Relaxed structures: amorphous SiO2/HfO2 with an oxide layer of 75% Y and 25% Zr

Each slab has the added oxide between SiO2 below and HfO2 above. Learned potentials melted, quenched and relaxed it. DFT then relaxed only its middle, for up to 12 steps.

A slab (Hf24O109Si24Y6Zr2), relaxed in r2SCAN:
165
Lattice="10.5 0 0 0 10.5 0 0 0 29" pbc="T T F"
O 5.556 5.339 5.183
O 2.915 6.08 5.21
O 3.831 10.454 5.223
O 4.749 7.971 5.304
O 6.627 9.704 5.327
O 1.243 9.675 5.458
O 7.293 3.114 5.736
Si 4.431 6.442 5.689
O 9.223 9.119 5.726
O 1.045 4.351 5.844
O 0.517 7.113 5.842
Si 5.069 9.499 5.763
Si 2.395 0.167 6.021
O 1.891 1.73 6.076
O 9.864 2.401 6.147
Si 1.555 5.878 6.1
Si 6.113 4.17 6.182
Si 0.204 8.68 6.234
Si 7.862 9.688 6.404
Si 0.844 2.901 6.58
Si 8.362 2.306 6.713
O 4.822 3.277 6.654
O 8.015 0.734 6.892
O 4.457 6.346 7.303
O 5.171 9.845 7.362
O 6.718 4.893 7.521
O 2.683 10.059 7.508
O 7.599 8.615 7.619
O 1.917 5.953 7.681
O 0.293 8.938 7.841
Si 4.509 2.993 8.234
O 8.348 3.036 8.184
O 0.941 3.118 8.194
Si 4.021 10.445 8.343
O 3.85 1.557 8.433
Si 3.371 5.82 8.366
Si 7.117 3.914 8.764
O 3.652 4.265 8.783
O 5.876 2.929 9.089
Si 7.637 8.539 9.214
O 3.484 6.937 9.5
Si 0.109 9.065 9.45
O 6.819 7.236 9.681
O 6.894 9.872 9.733
Si 0.75 3.294 9.776
O 9.176 8.36 9.757
O 3.771 9.671 9.775
O 10.486 0.077 10.002
O 7.51 4.766 10.074
O 1.433 8.442 10.203
O 0.833 4.826 10.34
Si 3.041 8.259 10.29
O 9.98 2.534 10.377
O 2.07 2.872 10.777
Si 7.06 6.131 10.836
Si 9.8 1.095 11.113
O 8.229 0.87 11.321
Si 6.904 10.445 11.276
O 5.52 0.649 11.602
Si 1.783 4.37 11.648
O 5.628 5.894 11.564
O 3.088 5.309 11.654
Y 3.488 1.28 11.805
O 3.695 7.879 11.755
O 8.144 6.669 11.915
Si 4.204 6.324 12.184
O 7.128 9.112 12.195
O 0.097 1.021 12.512
Si 8.248 8.072 12.785
O 9.694 8.754 12.844
O 1.014 4.21 13.013
O 2.634 10.183 12.971
O 3.667 2.789 13.176
O 8.224 2.96 13.701
Zr 0.748 9.8 13.712
O 4.301 6.462 13.772
Y 10.266 2.853 14.243
O 7.669 7.719 14.241
Y 3.724 8.652 14.228
O 1.647 8.074 14.35
Si 3.893 3.197 14.706
O 6.675 0.579 14.93
O 5.394 3.879 14.982
O 0.94 0.692 15.126
Y 6.35 6.09 15.068
Hf 7.189 2.571 15.281
Y 1.615 6.025 15.336
O 2.929 4.328 15.462
O 5.435 8.055 15.509
O 10.486 4.638 15.585
Zr 7.163 9.36 15.622
O 3.797 1.863 15.661
O 7.722 4.596 15.82
O 8.986 1.996 15.987
O 3.411 9.451 16.334
O 9.035 9.609 16.278
Hf 2.464 0.721 16.563
O 8.499 6.997 16.824
O 3.182 6.554 16.917
Hf 9.178 5.153 16.981
O 1.058 2.169 17.352
O 6.232 2.863 17.36
Y 4.518 4.332 17.443
O 5.713 6.258 17.438
O 6.188 9.439 17.432
Hf 9.799 0.98 17.453
O 0.446 6.484 17.549
Hf 4.491 8.042 17.502
O 0.78 9.816 17.586
Hf 9.634 8.313 17.913
O 3.005 0.726 18.532
O 8.914 2.317 18.626
O 8.136 4.828 18.728
O 8.812 10.134 18.686
O 2.792 4.368 18.782
Hf 1.788 6.291 19.038
O 2.965 8.067 18.955
Hf 7.1 2.866 19.111
Hf 1.409 2.907 19.181
Hf 6.88 6.283 19.16
Hf 6.976 9.705 19.244
O 8.179 7.849 19.279
Hf 1.846 9.791 19.277
O 6.162 1.036 19.634
O 5.702 4.533 19.619
O 0.435 4.588 19.619
O 0.483 8.019 19.629
O 5.596 8.035 19.561
O 0.6 1.014 19.712
O 1.653 2.783 21.3
O 6.903 2.783 21.298
O 1.654 6.283 21.302
O 6.904 6.284 21.3
O 1.657 9.778 21.305
O 6.904 9.781 21.301
O 4.376 2.791 21.494
O 9.625 2.782 21.492
O 4.375 6.293 21.496
O 9.627 6.286 21.496
O 4.376 9.788 21.496
O 9.628 9.782 21.496
Hf 0.242 1.033 21.783
Hf 5.491 1.039 21.782
Hf 0.241 4.534 21.783
Hf 5.491 4.542 21.782
Hf 0.245 8.034 21.788
Hf 5.494 8.04 21.785
Hf 2.906 2.789 22.884
Hf 8.153 2.782 22.883
Hf 2.905 6.289 22.888
Hf 8.156 6.283 22.885
Hf 2.908 9.787 22.889
Hf 8.157 9.782 22.885
O 1.61 1.039 23.258
O 4.052 1.04 23.307
O 6.859 1.037 23.257
O 9.301 1.033 23.307
O 1.61 4.539 23.258
O 4.052 4.541 23.308
O 6.86 4.537 23.256
O 9.301 4.531 23.306
O 1.614 8.034 23.264
O 4.058 8.041 23.315
O 6.864 8.035 23.259
O 9.306 8.035 23.313

A slab (Hf24O109Si24Y6Zr2), relaxed in r2SCAN:
165
Lattice="10.5 0 0 0 10.5 0 0 0 29" pbc="T T F"
O 7.792 6.409 5.279
O 9.318 0.576 5.393
O 6.5 4.325 5.432
O 5.131 6.697 5.387
O 0.735 9.336 5.417
O 4.4 3.028 5.469
O 9.634 3.344 5.563
O 7.236 1.981 5.718
O 1.735 3.892 5.654
O 2.828 7.731 5.676
O 10.344 5.91 5.77
Si 6.416 5.857 5.854
Si 5.953 2.95 6.034
O 9.013 8.357 6.033
Si 8.843 1.992 6.053
Si 9.833 9.723 6.129
Si 0.259 4.372 6.174
Si 9.035 6.769 6.235
Si 2.049 9.017 6.274
Si 3.193 3.701 6.383
O 2.794 10.474 6.382
Si 3.943 6.858 6.49
O 3.531 5.275 6.864
O 3.059 2.506 7.505
O 6.294 5.914 7.483
O 9.304 1.963 7.622
O 5.747 2.725 7.623
Si 2.815 0.906 7.734
O 4.352 7.884 7.726
O 9.842 10.011 7.729
O 0.318 4.396 7.801
O 8.743 6.346 7.807
O 1.593 8.544 7.757
O 1.346 0.961 8.425
Si 10.226 0.905 8.456
O 3.918 0.04 8.62
Si 7.461 5.685 8.585
O 7.516 4.09 8.902
Si 4.295 8.967 8.951
Si 6.248 3.122 9.09
O 1.598 6.324 9.119
Si 0.783 4.93 9.235
Si 1.639 7.925 9.24
O 5.805 8.876 9.533
O 6.598 1.754 9.846
O 1.763 3.859 9.931
O 7.011 6.462 9.907
O 3.047 8.44 9.901
O 9.823 0.924 10.041
O 5.226 4.005 10
O 0.335 8.391 10.078
O 9.999 5.132 10.235
Si 6.676 7.928 10.521
O 8.192 8.496 10.757
Si 9.718 8.267 11.24
Si 6.422 1.317 11.398
Si 2.154 3.674 11.503
Si 9.491 0.735 11.613
Si 5.069 4.103 11.619
O 5.435 0.131 11.719
O 2.419 2.15 11.822
O 5.76 7.754 11.817
O 7.928 0.996 11.895
O 3.53 4.447 11.887
Si 10.087 5.271 11.866
O 5.636 2.632 12.143
O 10.029 6.925 12.116
O 9.943 9.654 12.127
O 0.982 4.514 12.329
O 5.841 5.234 12.494
O 10.343 1.466 12.748
Y 3.759 0.882 12.826
O 9.004 4.548 12.77
Si 5.54 6.827 13.127
O 4.075 6.935 13.765
O 6.755 6.926 14.143
O 2.13 0.434 14.248
Zr 0.22 10.216 14.211
Y 7.395 4.917 14.304
O 7.727 2.641 14.444
Y 10.068 3.001 14.4
O 4.485 1.675 14.729
O 9.568 8.773 14.987
O 9.678 0.921 15.262
O 1.614 3.122 15.328
Zr 6.271 2.196 15.592
O 9.219 4.823 15.593
Hf 3.427 7.411 15.631
O 4.889 8.851 15.642
O 5.832 4.178 15.728
O 1.811 6.038 15.739
O 1.829 8.688 15.65
Hf 2.706 1.602 15.838
Y 10.466 6.995 15.835
O 6.761 0.502 16.695
Y 8.774 9.938 16.809
O 1.094 0.789 17.01
O 4.016 5.812 17.182
O 3.639 0.345 17.311
O 3.703 2.938 17.335
Y 1.952 4.465 17.262
O 7.169 2.968 17.449
Hf 5.388 9.536 17.398
O 0.053 3.157 17.498
O 7.176 8.494 17.484
Hf 8.9 4.265 17.617
O 3.545 8.286 17.623
O 0.085 8.554 17.599
Hf 1.928 9.572 17.73
Hf 5.493 4.499 17.791
O 7.309 5.58 17.839
O 10.08 5.876 17.818
O 8.975 0.723 18.666
Hf 0.358 1.771 18.936
O 5.509 0.606 19.048
Hf 3.701 1.698 19.03
O 1.924 5.921 18.991
Hf 7.037 7.215 19.032
Hf 7.208 1.699 19.052
Hf 3.664 6.902 19.076
Hf 0.254 7.211 19.128
O 1.961 0.504 19.309
O 1.954 3.056 19.438
O 5.392 3.141 19.432
O 5.366 5.846 19.35
O 5.382 8.402 19.41
O 8.809 3.253 19.495
O 1.901 8.41 19.523
O 8.872 7.962 19.574
O 0.153 7.2 21.149
O 3.654 7.201 21.149
O 0.153 1.948 21.158
O 3.651 1.949 21.157
O 7.151 1.95 21.159
O 7.155 7.201 21.151
O 0.153 4.475 21.348
O 3.65 4.475 21.345
O 7.152 4.477 21.347
O 0.153 9.727 21.347
O 3.658 9.728 21.346
O 7.156 9.729 21.344
Hf 1.901 3.358 21.64
Hf 5.401 3.361 21.637
Hf 8.901 3.36 21.639
Hf 1.905 8.612 21.63
Hf 5.406 8.612 21.63
Hf 8.903 8.612 21.633
Hf 0.154 0.695 22.741
Hf 3.656 0.696 22.74
Hf 7.155 0.696 22.741
Hf 0.154 5.948 22.735
Hf 3.652 5.948 22.733
Hf 7.153 5.949 22.735
O 1.901 1.988 23.116
O 5.398 1.993 23.113
O 8.905 1.991 23.113
O 1.902 7.241 23.102
O 5.403 7.244 23.105
O 8.906 7.242 23.107
O 1.904 4.798 23.164
O 5.401 4.803 23.159
O 8.902 4.801 23.162
O 1.906 10.046 23.16
O 5.408 10.049 23.162
O 8.901 10.047 23.165

A slab (Hf24O109Si24Y6Zr2), relaxed in r2SCAN:
165
Lattice="10.5 0 0 0 10.5 0 0 0 29" pbc="T T F"
O 3.676 7.601 5.179
O 3.082 10.198 5.313
O 5.307 5.463 5.394
O 2.122 2.226 5.476
O 2.661 4.949 5.47
O 0.123 4.007 5.671
O 5.762 9.239 5.686
Si 3.829 6.07 5.776
O 0.396 0.261 5.904
O 7.866 4.524 5.928
O 7.292 7.121 5.919
Si 4.127 9.036 5.858
O 8.884 2.026 6.029
Si 1.704 3.715 6.032
O 8.358 9.813 5.983
Si 1.979 0.696 6.052
Si 6.698 5.622 6.275
Si 9.169 3.607 6.353
Si 7.172 8.71 6.352
Si 9.377 0.523 6.481
O 3.804 6.419 7.359
O 4.008 9.13 7.475
O 2.336 0.606 7.646
O 1.901 3.538 7.635
O 6.119 5.39 7.827
O 9.402 3.874 7.938
O 7.287 8.563 7.986
O 9.405 0.626 8.108
O 8.967 6.445 8.222
Si 3.455 10.267 8.47
Si 4.685 5.792 8.55
Si 9.754 5.168 8.843
O 0.86 5.498 8.895
Si 8.414 7.812 8.896
O 4.608 0.813 8.993
Si 2.06 4.402 8.986
O 3.659 4.69 9.153
O 9.595 8.854 9.307
Si 9.408 10.459 9.614
O 4.7 6.987 9.689
O 3.234 9.365 9.813
O 1.722 3.449 10.237
O 7.64 7.347 10.22
O 7.997 0.051 10.444
Si 4.697 1.414 10.438
O 5.288 2.935 10.361
O 9.361 4.792 10.377
Si 3.487 7.855 10.438
O 2.072 7.187 10.582
O 10.438 0.629 10.669
O 3.27 1.488 11.136
O 6.666 5.037 11.132
O 5.625 0.478 11.323
Si 6.309 3.517 11.442
O 7.507 2.399 11.545
Si 2.363 2.74 11.503
Si 7.319 6.501 11.522
Si 7.176 0.725 11.652
Si 9.756 5.064 11.942
O 3.908 7.951 12.081
O 0.747 5.524 12.233
Si 0.328 0.687 12.305
O 1.196 2.126 12.399
O 8.668 6.223 12.377
O 3.134 3.826 12.487
O 6.4 7.381 12.47
Y 1.421 7.643 12.62
O 1.031 9.811 12.662
O 5.719 3.395 12.996
O 9.6 3.866 13.009
O 7.247 0.424 13.214
Si 4.945 7.337 13.212
O 9.691 1.063 13.41
O 4.751 5.72 13.466
Si 4.361 4.179 13.562
Y 8.016 2.668 13.893
Y 1.182 4.159 14.018
O 2.421 6.506 14.263
O 10.426 7.119 14.454
O 5.087 8.234 14.504
O 3.792 3.572 14.941
Y 6.273 9.989 14.948
O 4.42 0.506 15.089
O 1.37 1.968 15.074
O 7.902 4.473 15.308
Y 10.11 0.602 15.591
Y 8.765 6.634 15.579
Zr 3.138 1.694 15.817
O 8.011 1.731 15.806
Zr 1.416 7.044 15.814
O 0.762 4.975 15.924
O 7.999 8.806 15.877
O 0.913 9.271 15.931
Hf 7.735 3.49 17.048
O 10.116 2.34 17.253
O 5.727 2.625 17.288
O 10.171 7.307 17.268
O 2.749 0.21 17.532
O 2.694 2.851 17.541
O 2.66 8.017 17.482
O 6.052 10.443 17.485
O 2.722 5.353 17.634
O 9.337 4.813 17.745
O 6.207 5.087 17.652
O 5.996 7.97 17.655
O 9.619 10.274 17.713
Hf 0.797 3.997 17.767
Hf 7.725 9.25 17.839
Hf 0.937 9.208 17.946
Hf 4.416 4.074 17.998
Hf 4.366 9.162 18.03
O 7.893 2.454 18.889
Hf 6.092 1.393 19.029
Hf 9.662 1.382 19.073
Hf 9.604 6.376 19.113
Hf 6.232 6.521 19.131
O 8.052 7.731 19.062
Hf 2.608 1.484 19.196
Hf 2.609 6.664 19.179
O 0.874 2.575 19.387
O 4.389 2.594 19.426
O 0.896 7.783 19.409
O 7.798 0.023 19.543
O 0.959 0.055 19.545
O 0.873 5.222 19.492
O 4.302 7.807 19.469
O 4.407 0.021 19.559
O 4.439 5.291 19.607
O 7.85 5.364 19.719
O 2.635 1.176 21.256
O 6.135 1.179 21.25
O 9.626 1.178 21.253
O 2.637 6.427 21.261
O 6.14 6.43 21.262
O 9.629 6.429 21.264
O 2.64 3.899 21.449
O 6.136 3.902 21.454
O 9.635 3.902 21.452
O 2.639 9.149 21.452
O 6.141 9.148 21.455
O 9.637 9.148 21.452
Hf 0.888 5.015 21.741
Hf 4.388 5.015 21.743
Hf 7.886 5.018 21.746
Hf 0.887 10.263 21.737
Hf 4.39 10.262 21.736
Hf 7.888 10.264 21.736
Hf 2.638 2.426 22.839
Hf 6.136 2.424 22.839
Hf 9.634 2.428 22.838
Hf 2.639 7.678 22.844
Hf 6.14 7.677 22.849
Hf 9.637 7.679 22.848
O 0.88 1.131 23.209
O 4.39 1.128 23.209
O 7.883 1.131 23.21
O 0.889 6.381 23.216
O 4.388 6.381 23.218
O 7.885 6.381 23.226
O 0.888 3.571 23.261
O 4.385 3.571 23.268
O 7.886 3.573 23.268
O 0.888 8.824 23.267
O 4.389 8.823 23.266
O 7.891 8.826 23.271

A slab (Hf24O109Si24Y6Zr2), relaxed in r2SCAN:
165
Lattice="10.5 0 0 0 10.5 0 0 0 29" pbc="T T F"
O 2.317 4.683 5.071
O 10.159 4.002 5.234
O 4.77 3.497 5.265
O 4.715 6.122 5.342
O 7.372 3.883 5.623
Si 3.841 4.795 5.664
O 1.594 2.268 5.845
Si 1.159 3.825 5.86
O 6.919 7.622 5.875
O 6.469 1.469 6.097
Si 6.066 3.047 6.148
O 2.811 0.039 6.217
Si 8.874 3.632 6.185
O 8.157 9.908 6.218
Si 5.41 7.195 6.352
O 4.389 8.449 6.42
O 8.982 2.022 6.479
O 9.612 7.793 6.632
Si 7.846 0.887 6.774
Si 8.081 8.376 6.759
Si 2.26 1.358 6.994
Si 3.17 9.232 7.111
O 3.602 4.779 7.263
O 1.856 8.238 7.277
O 1.033 4.197 7.446
O 8.996 4.578 7.508
O 5.712 3.369 7.72
O 3.384 2.216 7.806
Si 0.318 7.854 7.753
O 5.585 6.609 7.867
O 1.217 0.791 8.096
Si 4.162 3.597 8.205
O 7.567 8.204 8.319
O 7.768 0.681 8.36
Si 10.361 4.846 8.36
O 0.245 6.421 8.526
O 3.718 9.927 8.487
O 10.392 9.069 8.729
Si 6.726 6.976 9.014
Si 0.536 10.466 9.316
O 7.543 5.618 9.424
O 8.06 2.924 9.648
O 3.641 3.952 9.657
Si 8.218 1.321 9.763
O 10.038 4.417 9.884
O 9.779 0.802 10.01
Si 3.445 9.91 10.107
Si 8.333 4.425 10.219
O 1.822 10.178 10.313
O 6.169 7.603 10.404
O 4.4 0.608 10.701
O 3.799 8.483 10.836
O 7.1 0.904 10.889
O 5.54 3.083 11.037
Si 4.309 4.172 11.097
O 4.529 5.784 11.143
Si 5.641 1.473 11.345
Si 4.899 7.374 11.397
O 8.369 4.587 11.777
O 3.359 3.87 12.335
Y 10.43 4.131 12.402
O 5.414 1.404 12.946
O 1.204 2.406 12.979
O 4.986 7.397 13.008
O 1.042 5.624 13.492
Y 3.337 5.805 13.882
Hf 3.05 2.473 13.967
O 9.402 3.312 14.05
O 10.181 7.794 14.066
O 9.318 10.466 14.097
Si 5.726 0.888 14.488
Zr 10.493 1.664 14.508
Si 10.288 9.284 14.701
O 6.372 9.925 14.653
O 1.235 10.022 14.667
Si 0.532 6.556 14.754
O 3.558 3.993 14.903
O 4.154 0.981 14.983
O 1.985 7.2 15.156
Y 5.918 7.726 15.2
O 6.713 1.894 15.285
O 1.806 1.874 15.461
Y 8.015 3.889 15.821
O 6.764 5.683 15.837
O 4.162 6.46 15.818
O 10.314 5.748 15.932
O 3.946 8.9 15.935
Hf 2.606 0.005 16.19
Y 7.965 0.071 16.212
O 9.761 9.186 16.223
O 9.505 1.904 16.255
Si 2.982 7.536 16.573
O 6.758 8.476 17.131
O 1.93 8.811 17.215
Y 5.248 5.44 17.591
O 2.065 6.467 17.646
O 3.963 0.453 17.81
O 1.299 0.598 17.812
O 6.643 3.588 17.787
O 9.198 4.038 17.77
O 3.984 3.682 17.861
O 6.558 0.52 17.96
O 1.212 3.772 18.025
O 4.225 7.5 17.985
O 9.254 0.324 18.108
Hf 0.133 5.566 18.061
O 9.666 7.379 18.143
Hf 10.387 2.207 18.186
Hf 10.487 9.212 18.231
Hf 5.234 9.278 18.258
Zr 5.188 2.16 18.364
Hf 7.861 3.986 19.43
Hf 2.559 0.378 19.517
Hf 2.654 3.885 19.456
O 6.618 5.803 19.53
Hf 2.808 7.209 19.52
Hf 8.102 7.319 19.535
Hf 7.871 0.391 19.575
O 8.953 2.235 19.633
O 3.84 5.543 19.723
O 3.746 9.195 19.733
O 3.733 2.089 19.811
O 9.13 5.577 19.752
O 8.993 9.139 19.811
O 1.161 2.053 19.936
O 1.261 5.699 19.898
O 6.459 9.131 19.875
O 1.2 9.18 19.881
O 6.442 2.172 19.983
O 2.342 0.396 21.586
O 7.593 0.389 21.594
O 2.34 3.897 21.59
O 7.59 3.894 21.593
O 2.335 7.405 21.588
O 7.587 7.394 21.592
O 5.067 0.395 21.787
O 10.316 0.397 21.781
O 5.067 3.896 21.787
O 10.314 3.898 21.782
O 5.062 7.396 21.784
O 10.311 7.398 21.782
Hf 0.932 2.147 22.071
Hf 6.182 2.145 22.08
Hf 0.928 5.649 22.073
Hf 6.179 5.648 22.078
Hf 0.931 9.147 22.07
Hf 6.18 9.146 22.077
Hf 3.595 0.394 23.172
Hf 8.85 0.393 23.173
Hf 3.595 3.895 23.174
Hf 8.847 3.894 23.175
Hf 3.592 7.397 23.172
Hf 8.845 7.396 23.174
O 2.303 2.148 23.543
O 7.556 2.147 23.549
O 7.553 5.648 23.548
O 2.3 5.651 23.543
O 2.302 9.152 23.544
O 4.744 2.145 23.6
O 9.996 2.144 23.595
O 4.74 5.646 23.6
O 9.994 5.646 23.597
O 4.743 9.144 23.6
O 7.553 9.145 23.55
O 9.995 9.146 23.597

A slab (Hf24O109Si24Y6Zr2), relaxed in r2SCAN:
165
Lattice="10.5 0 0 0 10.5 0 0 0 29" pbc="T T F"
O 1.498 8.148 5.05
O 4.139 8.991 5.179
O 9.318 9.075 5.152
O 6.758 9.815 5.419
O 3.448 6.298 5.47
Si 2.994 7.885 5.653
Si 0.307 8.926 5.841
O 0.81 10.486 5.944
Si 5.265 9.789 6.106
Si 8.231 9.89 6.078
O 5.073 0.924 6.28
O 8.931 0.849 6.469
O 4.364 3.748 6.51
O 0.397 2.699 6.722
Si 3.603 5.219 6.731
Si 0.012 1.104 6.832
Si 4.455 2.186 7.117
O 2.082 4.79 7.161
O 2.952 1.601 7.315
O 2.825 8.132 7.261
O 10.45 8.149 7.259
O 5.263 8.869 7.483
O 8.076 9.159 7.511
Si 1.056 3.74 7.831
O 4.382 6.175 7.838
O 8.307 6.559 7.93
Si 4.171 7.804 8.119
Si 9.045 8.014 8.089
O 0.596 0.721 8.331
O 5.297 2.321 8.516
Si 2.056 1.378 8.649
O 6.665 4.502 8.631
O 10.365 4.466 8.637
O 1.837 2.936 9.046
Si 7.538 5.757 9.142
Si 5.657 3.609 9.527
O 9.3 8.442 9.633
O 4.092 7.629 9.698
O 2.78 0.451 9.777
O 6.501 6.702 9.96
Si 9.98 4.49 10.214
O 4.658 4.811 10.167
O 8.512 5.15 10.27
Si 4.977 6.421 10.427
O 9.016 0.583 10.508
O 10.114 2.981 10.745
O 6.254 2.877 10.815
O 7.11 9.35 10.761
Si 8.72 9.487 10.757
O 0.358 5.468 11.116
Si 3.145 10.232 11.207
O 4.679 9.813 11.309
O 2.384 8.732 11.419
Si 9.477 1.735 11.569
O 4.696 6.971 11.947
Si 6.151 9.772 11.996
O 9.325 9.093 12.189
Si 6.671 2.349 12.287
O 2.444 6.136 12.265
Si 3.184 7.557 12.333
O 2.603 0.581 12.44
O 8.278 2.454 12.413
O 6.379 0.791 12.457
O 0.1 1.13 12.53
Si 0.882 5.862 12.604
Y 0.806 9.512 13.114
O 0.284 7.215 13.218
O 6.421 8.826 13.261
Y 1.749 2.468 13.39
O 5.845 3.141 13.419
O 0.776 4.559 13.564
Y 8.56 7.529 13.818
O 3.217 8.216 13.79
O 6.849 6.157 14.256
Y 5.219 7.55 14.612
O 3.535 2.419 14.663
Si 5.158 2.665 14.848
O 0.285 2.43 14.951
O 1.141 10.478 15.017
O 5.598 1.161 15.262
O 9.239 5.97 15.31
O 8.626 8.942 15.312
Zr 10.484 4.432 15.648
Si 0.327 1.102 15.913
Y 3.552 0.339 15.994
O 5.657 3.687 15.999
Zr 7.273 5.321 16.042
Y 7.331 10.442 16.019
O 8.629 3.632 16.121
O 5.211 9.232 16.084
O 1.838 4.32 16.355
O 5.691 6.686 16.549
O 9.375 1.023 16.621
O 1.472 1.384 17.013
O 3.865 1.675 17.746
O 7.922 6.453 17.705
O 7.014 1.482 17.829
Hf 2.116 3.132 17.942
Hf 5.214 8.149 17.882
O 3.39 9.538 17.9
Hf 8.718 2.803 17.998
O 0.036 3.799 17.974
O 0.256 6.773 17.956
O 3.492 7.013 17.988
O 7.268 9.214 17.963
O 7.111 4.106 18.078
O 3.851 4.211 18.104
O 0.207 9.34 18.082
Hf 5.438 2.924 18.302
Hf 9.056 8.016 18.335
Hf 1.841 8.034 18.496
O 9.052 1.342 19.422
O 5.587 6.688 19.411
Hf 0.238 0.247 19.544
Hf 7.138 0.164 19.474
Hf 3.654 0.354 19.488
O 1.876 1.435 19.541
Hf 0.17 5.372 19.496
Hf 7.283 5.548 19.526
Hf 3.764 5.61 19.514
O 5.416 1.448 19.771
O 1.916 4.156 19.821
O 5.37 9.411 19.783
O 8.914 4.11 19.902
O 1.901 6.645 19.915
O 9.013 6.714 19.903
O 5.473 4.178 20
O 1.952 9.392 20.02
O 8.896 9.367 19.967
O 0.189 0.024 21.612
O 3.674 0.017 21.606
O 7.194 0.019 21.611
O 0.191 5.274 21.606
O 3.691 5.27 21.61
O 7.172 5.273 21.611
O 3.683 2.741 21.793
O 7.179 2.747 21.799
O 0.185 2.751 21.809
O 0.189 7.997 21.799
O 3.687 7.993 21.801
O 7.191 7.997 21.808
Hf 1.937 3.864 22.09
Hf 5.429 3.866 22.094
Hf 8.932 3.862 22.092
Hf 1.938 9.114 22.092
Hf 5.437 9.108 22.09
Hf 8.941 9.116 22.098
Hf 0.185 1.278 23.195
Hf 3.681 1.277 23.187
Hf 7.182 1.28 23.189
Hf 0.189 6.53 23.189
Hf 3.686 6.526 23.193
Hf 7.186 6.526 23.195
O 1.939 2.428 23.618
O 5.429 2.426 23.618
O 8.928 2.427 23.617
O 1.939 5.237 23.561
O 5.432 5.234 23.572
O 8.934 5.237 23.558
O 1.937 7.678 23.619
O 5.436 7.676 23.62
O 8.941 7.676 23.621
O 1.933 10.486 23.567
O 5.432 10.486 23.554
O 8.939 10.488 23.569

A slab (Hf24O109Si24Y6Zr2), relaxed in r2SCAN:
165
Lattice="10.5 0 0 0 10.5 0 0 0 30" pbc="T T F"
O 9.98 6.447 5.499
O 8.835 9.25 5.52
O 1.002 4.284 5.845
O 8.344 1.584 5.926
Si 9.176 7.733 6.138
O 8.813 4.104 6.241
O 4.013 0.08 6.301
O 3.7 4.014 6.263
Si 10.143 5.045 6.34
O 7.734 7.048 6.33
O 5.351 8.254 6.293
Si 8.335 0.041 6.449
O 2.123 1.965 6.366
O 6.27 3.27 6.511
Si 2.203 3.553 6.671
O 1.362 9.98 6.725
Si 7.845 2.907 6.762
O 6.756 10.362 6.788
O 5.545 5.747 6.881
Si 5.262 9.753 6.917
Si 2.582 0.539 6.953
Si 6.294 7.138 7.011
Si 5.084 4.227 7.079
O 10.095 8.07 7.434
O 9.394 0.018 7.704
Si 0.196 9.522 7.79
O 10.331 5.324 7.942
O 1.98 3.914 8.259
O 7.871 2.614 8.377
O 4.989 9.603 8.504
O 2.798 0.661 8.553
O 4.756 4.007 8.649
O 6.611 7.559 8.558
Si 0.583 4.335 8.989
O 10.26 2.956 9.161
O 4.272 6.931 9.25
O 0.914 9.46 9.239
Si 5.353 8.22 9.361
Si 4.657 5.356 9.635
Si 8.742 2.862 9.707
Si 2.133 10.365 9.849
O 6.127 5.558 10.228
O 0.903 5.129 10.326
O 8.409 4.302 10.378
O 3.036 9.303 10.735
O 3.601 4.884 10.762
O 5.842 8.563 10.841
O 8.545 1.781 10.864
O 1.534 0.879 11.006
Si 7.191 4.912 11.221
Si 2.153 5.364 11.295
O 2.218 6.933 11.583
O 7.846 10.066 11.877
O 6.37 3.799 12.069
Si 2.472 8.445 12.061
Si 6.386 9.383 12.138
O 7.73 6.055 12.224
Si 8.453 1.004 12.28
O 1.057 9.22 12.408
Si 1.012 0.35 12.473
O 1.918 4.318 12.522
O 5.335 10.469 12.613
O 10.008 0.869 12.855
O 6.712 8.266 13.287
O 3.379 8.509 13.399
O 7.677 1.718 13.497
Si 7.127 6.754 13.559
Zr 5.348 3.972 13.709
O 1.884 0.863 13.752
Si 1.905 4.753 14.072
O 5.741 5.999 14.094
O 1.663 6.338 14.138
Y 4.04 0.068 14.236
O 4.795 2.241 14.508
O 3.433 4.508 14.664
O 8.2 6.468 14.745
O 0.676 4.103 14.923
Hf 7.011 1.675 15.397
Y 0.465 1.83 15.371
O 6.594 3.861 15.36
Y 3.548 7.075 15.372
O 6.459 10.237 15.439
Y 10.406 6.214 15.562
O 4.214 9.171 15.989
O 8.777 1.73 16.216
O 2.414 2.375 16.446
Hf 6.912 5.688 16.393
O 6.205 7.616 16.404
Zr 4.159 3.295 16.525
Si 5.782 9.194 16.52
O 1.721 6.86 16.576
O 5.468 1.811 16.883
O 4.723 5.413 16.871
O 0.638 0.602 17.084
O 8.883 5.854 17.121
O 6.097 9.824 18.004
O 6.748 4.868 18.311
Y 9.191 1.237 18.438
Hf 1.84 1.489 18.401
O 0.232 2.839 18.51
O 3.817 2.743 18.553
O 3.913 7.87 18.637
Y 1.866 6.915 18.684
O 10.354 8.002 18.66
O 7.143 2.091 18.848
Hf 5.339 1.143 18.884
O 7.111 7.35 18.939
O 3.374 0.218 19.034
Hf 5.242 6.27 19.031
Hf 9.011 6.469 19.061
O 3.316 5.399 19.335
O 0.385 5.518 19.415
O 0.647 0.393 19.662
O 8.606 10.073 19.728
Hf 7.109 3.665 20.127
Hf 7.059 8.925 20.195
Hf 3.79 9.096 20.211
Hf 3.736 3.773 20.32
Hf 10.489 3.769 20.259
O 8.667 4.928 20.299
Hf 10.435 9.183 20.264
O 5.525 10.249 20.434
O 5.489 4.935 20.519
O 1.897 2.825 20.631
O 1.882 8.24 20.597
O 5.316 2.414 20.676
O 8.923 2.476 20.689
O 5.301 7.68 20.741
O 8.859 7.761 20.798
O 0.111 3.699 22.369
O 3.609 3.697 22.373
O 7.114 3.702 22.375
O 0.115 8.948 22.382
O 3.624 8.951 22.38
O 7.12 8.953 22.385
O 0.116 1.174 22.564
O 3.615 1.175 22.57
O 7.116 1.179 22.576
O 0.116 6.427 22.568
O 3.615 6.428 22.567
O 7.115 6.429 22.575
Hf 1.865 2.293 22.854
Hf 5.364 2.293 22.861
Hf 8.867 2.294 22.858
Hf 1.866 7.544 22.863
Hf 5.367 7.545 22.867
Hf 8.867 7.547 22.868
Hf 0.113 4.957 23.952
Hf 3.612 4.958 23.954
Hf 7.114 4.958 23.959
Hf 0.118 10.211 23.96
Hf 3.617 10.209 23.962
Hf 7.117 10.211 23.966
O 1.862 3.668 24.323
O 5.363 3.668 24.328
O 8.864 3.669 24.326
O 1.869 8.919 24.331
O 5.367 8.921 24.336
O 8.867 8.92 24.34
O 1.864 0.861 24.385
O 5.364 0.861 24.39
O 8.87 0.862 24.387
O 1.864 6.107 24.383
O 5.361 6.107 24.39
O 8.866 6.108 24.387
